Relaxed structures: Fm-3m NiSi2(110) on C2221 BaNb2O6(010)

4 cells of NiSi2(110) on 1 of BaNb2O6(010), with [1-10] along [100]; the film is strained by +1.9% and −4.3% in the plane and +1.5% along its normal. The learned potential PET-MAD placed the film on the substrate, for up to three pairs of terminations. DFT then relaxed up to 6 Å on each side of the interface, with the rest of the substrate held and the rest of the film rigid, and the same atoms of each slab alone.

The interface (12 Ba, 24 Nb, 28 Ni, 72 O and 56 Si atoms), relaxed in r2SCAN+rVV10:
192
Lattice="7.7481 0 0 0 10.291 0 0 0 44.8" pbc="T T F"
O 5.612 9.771 6.545
O 2.145 5.665 6.552
O 6.029 2.461 7.711
O 1.72 2.679 7.715
Ba 3.873 7.713 7.721
O 0.125 0.293 7.953
Nb 5.693 0.52 7.966
Nb 2.049 4.622 7.972
O 7.624 4.846 7.952
O 3.744 0.775 8.077
O 4.002 4.357 8.094
Ba 0.001 7.717 8.414
Nb 1.81 0.953 8.469
Nb 5.935 4.185 8.47
O 5.578 6.231 9.117
O 2.163 6.31 9.105
O 5.583 9.124 9.102
O 2.17 9.202 9.118
O 5.97 1.124 10.229
O 1.778 4.018 10.234
O 1.719 1.225 10.29
O 6.029 3.915 10.29
O 7.736 6.285 10.811
O 0.013 9.147 10.814
Nb 2.041 5.707 10.986
Nb 5.865 6.056 11.037
Nb 1.888 9.38 11.039
Nb 5.713 9.727 10.984
O 3.888 5.453 11.284
O 3.862 9.976 11.283
Ba 3.875 2.573 11.378
O 2.237 7.697 11.779
O 5.515 7.737 11.78
Ba 0.002 2.572 11.867
O 1.502 0 12.753
O 6.291 0 12.753
O 1.457 5.146 12.753
O 6.247 5.146 12.753
Ba 0 7.718 13.639
O 2.228 2.57 13.722
O 5.52 2.576 13.722
O 3.87 0.347 14.211
O 3.878 4.798 14.211
Ba 3.874 7.718 14.321
Nb 5.663 0.748 14.447
Nb 2.086 4.397 14.447
Nb 1.812 0.793 14.502
Nb 5.936 4.353 14.502
O 0.008 1.198 14.709
O 7.74 3.948 14.709
O 1.688 6.265 15.211
O 6.064 6.263 15.24
O 1.685 9.174 15.24
O 6.06 9.172 15.211
O 2.186 1.119 16.414
O 5.559 1.117 16.385
O 2.19 4.028 16.385
O 5.562 4.026 16.414
O 3.866 6.343 16.916
O 3.882 9.093 16.916
Nb 2.062 5.938 17.123
Nb 5.686 9.498 17.123
Nb 5.96 5.894 17.179
Nb 1.788 9.543 17.179
Ba 0 2.573 17.304
O 0.004 5.493 17.414
O 7.744 9.944 17.414
O 1.646 7.715 17.903
O 6.102 7.721 17.903
Ba 3.874 2.573 17.986
O 2.417 0 18.872
O 5.376 0 18.872
O 2.373 5.146 18.872
O 5.331 5.146 18.872
O 6.114 2.557 19.838
Ba 3.861 7.718 19.783
O 1.638 2.594 19.853
O 7.742 0.355 20.334
O 0.007 4.804 20.328
Ba 7.727 7.731 20.314
Nb 1.792 0.824 20.547
Nb 5.972 4.331 20.544
Nb 5.696 0.714 20.639
Nb 2.069 4.448 20.654
O 3.879 1.165 20.801
O 3.877 3.988 20.809
O 5.615 6.302 21.345
O 2.098 9.113 21.343
O 2.098 6.25 21.418
O 5.6 9.18 21.366
O 1.735 1.119 22.475
O 1.713 3.989 22.545
O 6.041 4.01 22.48
O 6.02 1.136 22.556
Nb 5.643 5.925 23.195
Nb 1.898 9.442 23.186
Ba 3.877 2.578 23.298
O 0.035 9.4 23.331
Nb 1.807 5.831 23.444
O 7.683 5.949 23.449
Nb 5.662 9.598 23.398
O 3.912 5.381 23.513
O 3.805 10.027 23.555
O 5.506 7.736 23.719
Ba 0.037 2.547 23.846
O 2.248 7.669 23.764
O 1.928 4.993 25.21
O 5.968 10.189 25.224
Si 3.056 4.756 26.508
Si 7.044 9.837 26.498
Si 2.976 2.277 26.608
Si 6.801 4.778 26.651
Ni 4.906 6.093 26.727
Si 6.876 7.426 26.654
Si 3.014 7.473 26.744
Si 2.949 9.918 26.664
Ni 1.042 0.945 26.758
Ni 4.902 0.979 26.755
Ni 1.04 6.128 26.777
Si 6.842 2.28 26.863
Si 1.048 2.271 28.596
Si 4.903 2.276 28.575
Ni 2.981 3.566 28.643
Si 1.043 4.837 28.598
Si 4.933 4.852 28.605
Si 1.047 7.437 28.569
Si 4.93 7.421 28.563
Si 1.082 9.992 28.637
Si 4.921 9.983 28.594
Ni 6.864 8.727 28.681
Ni 6.847 3.57 28.755
Ni 2.991 8.703 28.758
Si 2.984 2.296 30.548
Si 2.982 4.865 30.526
Si 6.854 10.016 30.543
Ni 1.057 1.012 30.595
Ni 4.912 1.013 30.574
Si 6.861 2.278 30.59
Si 6.851 4.873 30.581
Ni 1.038 6.152 30.57
Ni 4.929 6.153 30.582
Si 2.989 7.419 30.585
Si 6.858 7.441 30.558
Si 2.983 10.014 30.581
Si 1.047 2.297 32.498
Si 4.921 2.297 32.498
Ni 2.986 3.581 32.499
Ni 6.859 3.581 32.499
Si 1.05 4.865 32.499
Si 4.924 4.865 32.499
Si 1.047 7.443 32.498
Si 4.921 7.443 32.498
Ni 2.986 8.727 32.499
Ni 6.859 8.727 32.499
Si 1.05 10.011 32.499
Si 4.924 10.011 32.499
Ni 1.048 1.01 34.408
Ni 4.922 1.01 34.408
Si 2.986 2.28 34.398
Si 6.86 2.28 34.398
Si 2.985 4.884 34.397
Si 6.859 4.884 34.397
Ni 1.048 6.156 34.408
Ni 4.922 6.156 34.408
Si 2.986 7.426 34.398
Si 6.86 7.426 34.398
Si 2.985 10.03 34.397
Si 6.859 10.03 34.397
Ni 2.987 3.585 36.227
Ni 6.861 3.585 36.227
Ni 2.987 8.73 36.227
Ni 6.861 8.73 36.227
Si 1.051 2.307 36.374
Si 4.925 2.307 36.374
Si 1.05 4.864 36.377
Si 4.924 4.864 36.377
Si 1.051 7.453 36.374
Si 4.925 7.453 36.374
Si 1.05 10.009 36.377
Si 4.924 10.009 36.377
Ni 1.054 1.015 38.193
Ni 4.928 1.015 38.193
Ni 1.054 6.16 38.193
Ni 4.928 6.16 38.193
Si 2.991 2.358 38.301
Si 6.865 2.358 38.301
Si 2.992 4.814 38.301
Si 6.866 4.814 38.301
Si 2.991 7.503 38.301
Si 6.865 7.503 38.301
Si 2.992 9.96 38.301
Si 6.866 9.96 38.301

The strained slab of Fm-3m NiSi2(110) alone (28 Ni and 56 Si atoms), relaxed in r2SCAN+rVV10:
84
Lattice="7.7481 0 0 0 10.291 0 0 0 25.6" pbc="T T F"
Si 2.976 2.364 6.989
Si 6.85 2.364 6.989
Si 2.976 4.824 6.989
Si 6.849 4.824 6.989
Si 2.976 7.51 6.989
Si 6.85 7.509 6.989
Si 2.976 9.97 6.989
Si 6.85 9.97 6.989
Ni 1.039 1.021 7.07
Ni 4.913 1.022 7.069
Ni 1.039 6.167 7.07
Ni 4.913 6.167 7.069
Si 1.038 2.319 8.892
Si 4.912 2.319 8.892
Si 1.038 4.87 8.892
Si 4.912 4.87 8.892
Si 1.038 7.464 8.892
Si 4.913 7.464 8.892
Si 1.038 10.015 8.892
Si 4.912 10.015 8.892
Ni 2.975 3.594 9.041
Ni 6.849 3.594 9.041
Ni 2.975 8.74 9.041
Ni 6.849 8.74 9.041
Ni 1.038 1.021 10.872
Ni 4.912 1.021 10.872
Si 2.975 2.301 10.882
Si 6.849 2.301 10.882
Si 2.975 4.887 10.882
Si 6.849 4.887 10.882
Ni 1.038 6.167 10.872
Ni 4.912 6.167 10.872
Si 2.975 7.447 10.882
Si 6.849 7.447 10.882
Si 2.975 10.032 10.882
Si 6.849 10.032 10.882
Si 1.036 2.31 12.802
Si 4.91 2.31 12.802
Ni 2.974 3.594 12.803
Ni 6.848 3.594 12.803
Si 1.038 4.878 12.803
Si 4.912 4.878 12.803
Si 1.036 7.455 12.802
Si 4.91 7.455 12.802
Ni 2.974 8.74 12.803
Ni 6.848 8.74 12.803
Si 1.038 10.023 12.803
Si 4.912 10.023 12.803
Ni 1.037 1.023 14.712
Ni 4.911 1.023 14.712
Si 2.975 2.293 14.702
Si 6.849 2.293 14.702
Si 2.974 4.897 14.7
Si 6.848 4.897 14.7
Ni 1.037 6.168 14.712
Ni 4.911 6.168 14.712
Si 2.975 7.439 14.702
Si 6.849 7.439 14.702
Si 2.974 10.043 14.7
Si 6.848 10.043 14.7
Ni 2.975 3.597 16.531
Ni 6.85 3.597 16.531
Ni 2.975 8.743 16.531
Ni 6.85 8.743 16.531
Si 1.039 2.32 16.678
Si 4.913 2.32 16.678
Si 1.039 4.876 16.681
Si 4.913 4.876 16.681
Si 1.039 7.465 16.678
Si 4.913 7.465 16.678
Si 1.039 10.022 16.681
Si 4.913 10.022 16.681
Ni 1.042 1.027 18.497
Ni 4.917 1.027 18.497
Ni 1.042 6.173 18.497
Ni 4.917 6.173 18.497
Si 2.98 2.37 18.605
Si 6.854 2.37 18.605
Si 2.981 4.827 18.605
Si 6.855 4.827 18.605
Si 2.98 7.516 18.605
Si 6.854 7.516 18.605
Si 2.981 9.972 18.605
Si 6.855 9.972 18.605
